Relaxed structures from a DFT study of interstitial O at the (211) twin boundary in θ-CuAl2

They can include metastable forms and reference structures, such as a clean host or a free molecule. Learned potentials proposed many of the starting structures, and made any amorphous part.

A bicrystal and its third vector (Al96Cu48O), relaxed in r2SCAN:
145
Lattice="6.8402 -4.8015 0.0007 1.689 9.603 -0.0096 -0.0152 -0.0255 28.1801" pbc="T T T"
Cu 1.471 2.072 0.715
Cu 2.316 6.872 0.716
Al 4.467 -0.749 1.028
Al 5.312 4.05 1.019
Al 5.982 -3.625 1.322
Al 6.824 1.177 1.311
Al 1.547 -0.374 1.502
Al 2.387 4.429 1.494
Al 3.811 1.88 1.705
Al 4.654 6.68 1.706
Cu 6.794 -1.259 1.833
Cu 7.641 3.543 1.826
Cu 5.33 0.288 3.06
Cu 6.175 5.09 3.061
Al 1.463 2.044 3.263
Al 2.306 6.844 3.265
Al 5.315 -2.195 3.72
Al 3.004 -0.583 3.693
Al 6.156 2.607 3.708
Al 3.848 4.217 3.681
Al 7.634 -0.101 4.026
Al 8.482 4.7 4.016
Cu 3.806 1.746 4.244
Cu 4.65 6.549 4.245
Cu 2.286 3.198 5.409
Cu 3.133 7.998 5.413
Al 5.298 0.208 5.613
Al 6.14 5.006 5.612
Al 7.636 2.351 5.945
Al 6.792 -2.45 5.957
Al 2.304 0.732 6.061
Al 3.153 5.533 6.066
Al 3.796 -1.908 6.372
Al 4.637 2.887 6.358
Cu 7.636 -0.123 6.582
Cu 8.48 4.675 6.572
Cu 5.28 -3.456 7.74
Cu 6.129 1.34 7.74
Al 2.278 3.124 7.961
Al 3.123 7.925 7.971
Al 3.776 0.474 8.305
Al 6.945 3.676 8.349
Al 4.621 5.283 8.313
Al 6.117 -1.133 8.369
Al 0.787 0.995 8.708
Al 1.629 5.789 8.722
Cu 3.774 -1.989 8.924
Cu 4.611 2.807 8.901
Cu 2.279 -0.559 10.144
Cu 3.124 4.251 10.116
Al 5.271 -3.516 10.281
Al 6.115 1.285 10.276
Al 1.597 8.189 10.542
Al 0.787 3.385 10.569
Al 3.16 1.783 10.753
Al 4.014 6.568 10.778
Al 4.655 -0.836 11.041
Al 5.455 3.969 11.041
Cu 0.771 0.916 11.249
Cu 1.635 5.715 11.282
Cu 6.921 2.434 12.336
Cu 6.093 -2.389 12.358
Al 2.402 -0.489 12.662
Al 3.143 4.123 12.693
Al 6.935 -0.11 12.989
Al 7.93 4.631 13.041
Al 4.689 1.684 13.054
Al 5.544 6.48 13.056
Al 1.528 2.031 13.34
Al 2.242 6.608 13.457
Cu 5.485 4.051 13.628
Cu 4.598 -0.749 13.665
O 2.73 8.397 13.664
Cu 6.218 -2.136 14.81
Cu 6.971 2.593 14.841
Al 3.224 0.76 15.147
Al 4.074 5.489 15.116
Al 1.692 3.563 15.461
Al 2.432 8.371 15.539
Al 6.117 0.293 15.608
Al 6.958 5.122 15.575
Al 3.877 -1.91 15.817
Al 4.702 2.886 15.823
Cu 0.871 1.213 15.95
Cu 1.728 5.999 15.935
Cu 2.338 -0.342 17.165
Cu 3.198 4.467 17.182
Al 6.206 -2.103 17.386
Al 7.036 2.693 17.382
Al 4.659 0.53 17.801
Al 2.352 2.143 17.838
Al 5.523 5.331 17.788
Al 3.214 6.935 17.833
Al 0.022 0.043 18.137
Al 0.884 4.841 18.132
Cu 3.866 -1.8 18.364
Cu 4.704 3.001 18.372
Cu 5.378 -3.252 19.542
Cu 6.226 1.545 19.525
Al 2.37 -0.262 19.73
Al 3.22 4.538 19.74
Al 0.874 2.397 20.067
Al 1.725 7.196 20.06
Al 5.363 -0.787 20.183
Al 6.206 4.015 20.176
Al 3.871 1.853 20.482
Al 4.72 6.659 20.48
Cu 0.032 0.068 20.691
Cu 0.877 4.871 20.689
Cu 2.38 3.402 21.862
Cu 3.231 8.206 21.857
Al 5.389 -3.179 22.097
Al 6.232 1.62 22.083
Al 3.892 -0.537 22.43
Al 4.732 4.264 22.423
Al 1.553 1.076 22.477
Al 2.398 5.877 22.474
Al 6.879 -1.047 22.839
Al 7.726 3.753 22.829
Cu 3.895 1.929 23.028
Cu 4.739 6.733 23.029
Cu 5.388 0.491 24.238
Cu 6.231 5.292 24.238
Al 2.397 3.453 24.393
Al 3.243 8.254 24.394
Al 6.881 -3.436 24.69
Al 7.728 1.365 24.678
Al 4.511 -1.834 24.89
Al 5.357 2.965 24.881
Al 3.061 0.762 25.161
Al 3.904 5.565 25.163
Cu 6.893 -0.956 25.394
Cu 7.738 3.846 25.383
Cu 1.576 2.297 26.446
Cu 2.419 7.098 26.447
Al 5.417 0.625 26.825
Al 6.261 5.425 26.826
Al 0.698 0.038 27.102
Al 1.544 4.84 27.099
Al 2.969 -1.766 27.165
Al 3.816 3.035 27.152
Al 6.165 -2.021 27.472
Al 7.011 2.781 27.462
Cu 3.072 0.662 27.725
Cu 3.917 5.462 27.727

A bicrystal and its third vector (Al48Cu24O), relaxed in r2SCAN:
73
Lattice="7.6847 0 -0.0046 0.8445 4.8015 -0.0067 -0.0168 -0.0361 28.2611" pbc="T T T"
Cu 1.463 2.074 0.717
Al 5.309 4.062 1.02
Al 6.82 1.177 1.315
Al 2.377 4.431 1.492
Al 3.802 1.89 1.709
Cu 7.631 3.543 1.835
Cu 5.321 0.289 3.067
Al 1.452 2.042 3.268
Al 6.15 2.608 3.715
Al 3.837 4.217 3.686
Al 8.47 4.703 4.024
Cu 3.797 1.746 4.251
Cu 2.279 3.194 5.42
Al 5.289 0.205 5.621
Al 7.627 2.346 5.952
Al 2.306 0.727 6.081
Al 4.631 2.884 6.373
Cu 8.475 4.674 6.584
Cu 6.122 1.339 7.744
Al 2.277 3.12 7.979
Al 3.772 0.469 8.326
Al 6.945 3.672 8.366
Al 0.786 0.985 8.731
Cu 4.609 2.801 8.923
Cu 3.121 4.236 10.154
Al 6.116 1.276 10.288
Al 0.757 3.382 10.558
Al 3.17 1.767 10.783
Al 5.496 3.951 11.048
Cu 0.787 0.924 11.287
Cu 6.92 2.396 12.374
Al 3.279 4.311 12.678
Al 7.89 4.607 13.045
Al 4.694 1.659 13.083
Al 1.402 1.862 13.484
O 1.901 3.616 13.705
Cu 5.484 4.031 13.687
Cu 6.98 2.579 14.883
Al 3.241 0.729 15.195
Al 6.103 0.28 15.642
Al 1.604 3.567 15.587
Al 4.7 2.883 15.87
Cu 0.88 1.208 16.004
Cu 3.182 4.455 17.224
Al 7.027 2.685 17.442
Al 4.658 0.521 17.856
Al 2.352 2.13 17.9
Al 0.02 0.032 18.197
Cu 4.692 2.993 18.43
Cu 6.211 1.539 19.594
Al 3.205 4.529 19.796
Al 0.866 2.39 20.127
Al 6.187 4.008 20.246
Al 3.857 1.848 20.55
Cu 0.018 0.061 20.758
Cu 2.368 3.395 21.931
Al 6.217 1.611 22.155
Al 1.536 1.067 22.549
Al 4.72 4.257 22.493
Al 7.71 3.746 22.902
Cu 3.88 1.923 23.104
Cu 5.376 0.481 24.313
Al 2.387 3.447 24.47
Al 7.715 1.361 24.754
Al 5.348 2.956 24.955
Al 3.052 0.754 25.243
Cu 7.727 3.839 25.462
Cu 1.568 2.292 26.526
Al 5.41 0.617 26.901
Al 0.7 0.031 27.171
Al 3.808 3.029 27.233
Al 7.009 2.772 27.549
Cu 3.069 0.655 27.809
